Relaxed point defects in CsSmS2 (P63/mmc)

Each is one defect in a periodic cell, named by the atoms that it adds and removes. Nearby atoms may have rearranged, and its site needn't be the most stable one. Unless it was free, the lattice is the bulk crystal's, which may come from another functional.

P in place of one S atom (Cs14PS27Sm14, charge +1), relaxed in r2SCAN+rVV10:
56
Lattice="8.2911 7.1803 0 10.3638 -3.5901 0 4.1455 0 -16.0524" pbc="T T T"
Sm 14.507 -3.586 -16.049
S 10.37 1.206 -14.557
S 18.655 1.214 -14.557
S 12.442 4.766 -14.557
S 16.582 4.778 -14.56
S 12.435 -2.378 -14.543
S 6.209 1.207 -14.55
S 14.511 1.199 -14.544
Cs 10.301 -1.197 -12.073
Cs 8.286 2.42 -12.115
Cs 12.454 2.352 -12.073
Cs 16.569 2.364 -12.074
Cs 10.422 6.001 -12.096
Cs 14.531 5.981 -12.078
Cs 14.504 -1.165 -12.031
S 12.339 -2.365 -9.574
S 6.296 1.204 -9.593
S 10.252 1.265 -9.589
S 8.405 4.844 -9.617
S 12.535 4.74 -9.542
S 16.505 4.706 -9.505
S 14.511 0.633 -8.841
Sm 4.126 0.082 -8.18
Sm 8.187 -0.055 -8.054
Sm 11.997 -0.025 -7.985
Sm 6.664 3.558 -7.995
Sm 10.472 3.648 -8.047
Sm 18.651 3.574 -8.046
Sm 14.522 3.564 -7.877
P 14.515 -0.721 -7.027
S 10.437 6.058 -6.581
S 10.203 -1.279 -6.454
S 6.134 -1.172 -6.539
S 8.451 2.297 -6.469
S 12.366 2.42 -6.499
S 16.678 2.39 -6.508
Cs 8.234 -2.405 -3.959
Cs 12.468 -2.344 -4.026
Cs 14.52 1.238 -4.016
Cs 6.192 1.256 -4.023
Cs 8.348 4.798 -3.999
Cs 12.407 4.804 -3.99
Cs 10.396 1.169 -3.948
S 6.211 -1.17 -1.512
S 10.373 -1.205 -1.509
S 4.143 2.403 -1.525
S 8.291 2.391 -1.518
S 12.448 2.399 -1.504
S 16.596 2.394 -1.509
S 10.364 6.005 -1.508
Sm 4.141 0.011 -0.004
Sm 8.292 -0.001 -0.007
Sm 12.441 0.004 -0.007
Sm 6.218 3.596 -0.017
Sm 10.369 3.593 -0.017
Sm 14.519 3.6 -0.013

P in place of one S atom (Cs14PS27Sm14, charge +3), loosely relaxed in r2SCAN+rVV10:
56
Lattice="8.2911 7.1803 0 10.3638 -3.5901 0 4.1455 0 -16.0524" pbc="T T T"
Sm 8.282 -0.001 -16.041
Sm 12.427 0.001 -16.049
Sm 16.583 0 -16.041
Sm 10.358 3.591 -16.046
Sm 18.648 3.596 -16.042
Sm 12.431 7.176 -16.046
S 12.429 -2.384 -14.559
S 12.45 4.763 -14.555
S 6.205 1.194 -14.542
S 10.344 1.205 -14.543
S 14.508 1.193 -14.545
S 18.647 1.2 -14.542
S 16.558 4.775 -14.545
Cs 10.294 -1.22 -12.155
Cs 14.482 -1.208 -12.173
Cs 12.424 2.321 -12.161
Cs 10.417 5.981 -12.2
Cs 8.218 2.429 -12.134
Cs 16.563 2.384 -12.092
Cs 14.505 6.01 -12.14
S 12.35 -2.414 -9.626
S 10.153 1.185 -9.56
S 12.512 4.622 -9.571
S 8.509 4.896 -9.62
S 16.474 4.829 -9.465
S 14.648 0.773 -9.162
S 5.919 1.509 -9.155
Sm 3.923 -0.286 -8.195
Sm 12.091 -0.023 -8.192
Sm 18.652 3.705 -8.086
Sm 10.482 3.517 -8.002
P 14.934 -0.948 -7.864
Sm 8.2 -0.025 -7.887
Sm 14.541 3.61 -7.869
Sm 6.886 3.961 -7.786
S 12.467 2.23 -6.579
S 10.31 5.961 -6.553
S 6.045 -1.164 -6.537
S 10.32 -1.172 -6.508
S 8.464 2.347 -6.393
S 16.654 2.569 -6.401
Cs 12.433 -2.402 -3.913
Cs 8.263 -2.318 -3.867
Cs 6.194 1.214 -3.903
Cs 10.427 1.172 -3.874
Cs 14.533 1.177 -3.908
Cs 12.4 4.741 -3.921
Cs 8.331 4.813 -3.852
S 6.196 -1.182 -1.489
S 10.373 -1.206 -1.48
S 4.138 2.393 -1.505
S 8.284 2.385 -1.501
S 12.457 2.386 -1.489
S 16.572 2.398 -1.493
S 10.369 5.994 -1.488
Sm 10.366 3.58 -0.004

P in place of one S atom (Cs14PS27Sm14, charge +2, atomic moments summing to 0.5 μB), loosely relaxed in r2SCAN+rVV10:
56
Lattice="8.2911 7.1803 0 10.3638 -3.5901 0 4.1455 0 -16.0524" pbc="T T T"
S 12.437 -2.376 -14.554
S 6.207 1.207 -14.557
S 10.359 1.206 -14.55
S 18.659 1.217 -14.559
S 12.445 4.776 -14.558
S 16.583 4.785 -14.557
S 14.513 1.202 -14.544
Cs 10.324 -1.207 -12.092
Cs 14.5 -1.173 -12.078
Cs 8.25 2.428 -12.145
Cs 12.44 2.368 -12.111
Cs 16.574 2.383 -12.099
Cs 10.438 6.022 -12.13
Cs 14.542 5.997 -12.103
S 10.189 1.295 -9.62
S 8.473 4.894 -9.638
S 12.401 -2.341 -9.506
S 6.219 1.234 -9.521
S 12.534 4.726 -9.537
S 16.516 4.718 -9.487
S 14.514 0.7 -8.945
Sm 4.131 -0.089 -8.199
Sm 11.928 0.02 -8.058
Sm 6.738 3.606 -8.081
Sm 8.163 -0.045 -8.045
Sm 10.463 3.629 -8.02
Sm 18.668 3.596 -8.026
Sm 14.549 3.576 -7.866
P 14.519 -0.549 -7.195
S 10.442 6.043 -6.564
S 6.129 -1.184 -6.527
S 10.208 -1.246 -6.468
S 8.429 2.324 -6.48
S 16.669 2.342 -6.522
S 12.393 2.363 -6.519
Cs 12.442 -2.363 -3.972
Cs 6.217 1.232 -3.969
Cs 14.521 1.203 -3.956
Cs 8.344 4.792 -3.972
Cs 12.411 4.783 -3.96
Cs 8.246 -2.411 -3.94
Cs 10.384 1.182 -3.934
S 6.214 -1.171 -1.513
S 10.367 -1.197 -1.507
S 4.146 2.401 -1.526
S 8.294 2.396 -1.513
S 12.448 2.398 -1.508
S 16.589 2.393 -1.51
S 10.366 6.003 -1.511
Sm 10.365 -3.585 -0.003
Sm 4.142 0.008 -0.004
Sm 8.289 0.008 -0.004
Sm 12.439 0.008 -0.007
Sm 6.221 3.596 -0.011
Sm 10.37 3.597 -0.013
Sm 14.514 3.604 -0.012
